Relaxed structures from a DFT study of the gas-phase protolysis IrCp(CO)2 + N2H4 → Ir(NH2NH)(CO)2 + CpH

They can include metastable forms and fragments. Learned potentials proposed many of the starting structures.

A free molecule (2 C, 3 H, 1 Ir, 2 N and 2 O atoms, singlet), relaxed in ωB97X-D3(BJ):
10
pbc="F F F"
Ir -0.174 0.297 -0.251
C -1.573 1.508 -0.389
O -2.438 2.257 -0.454
C -0.049 0.172 -2.116
O 0.048 0.044 -3.252
N 0.316 -0.084 1.683
H -0.344 -0.695 2.161
N 1.129 -0.906 0.828
H 2.113 -0.685 0.924
H 0.972 -1.907 0.867

The products' complex (7 C, 9 H, 1 Ir, 2 N and 2 O atoms, singlet), relaxed in ωB97X-D3(BJ):
21
pbc="F F F"
Ir -1.001 -0.777 -0.034
C 0.36 1.932 -0.97
H 0.204 2.33 -1.974
C 0.71 0.524 -0.681
H 1.206 -0.133 -1.398
C 0.762 0.354 0.714
H 1.38 -0.413 1.182
C 0.525 1.708 1.362
H 1.443 2.025 1.89
C 0.248 2.61 0.187
H -0.044 3.658 0.286
C -2.432 -1.692 -0.875
O -3.289 -2.21 -1.426
C -2.132 0.687 0.309
O -2.838 1.559 0.552
N 1.543 -2.409 -0.163
H 1.91 -3.043 0.541
H 1.86 -2.746 -1.068
N 0.125 -2.41 -0.099
H -0.282 1.726 2.114
H -0.257 -3.278 -0.449

The products' complex (7 C, 9 H, 1 Ir, 2 N and 2 O atoms, singlet), relaxed in ωB97X-D3(BJ):
21
pbc="F F F"
Ir 0.013 -0.294 -1.228
C 0.192 -0.268 0.988
H -0.234 -1.235 1.261
C -0.586 0.84 0.61
H -1.675 0.82 0.555
C 0.212 2.064 0.878
H -0.124 3.076 0.64
C 1.394 1.728 1.424
H 2.199 2.417 1.686
C 1.488 0.231 1.594
H 1.508 -0.04 2.666
C 0.607 -1.418 -2.632
O 1.002 -2.127 -3.437
C 1.526 0.799 -1.475
O 2.44 1.463 -1.674
N -2.57 -1.312 -0.031
H -2.591 -2.261 0.333
H -3.521 -1.07 -0.296
N -1.732 -1.234 -1.173
H 2.393 -0.208 1.144
H -1.941 -1.969 -1.834
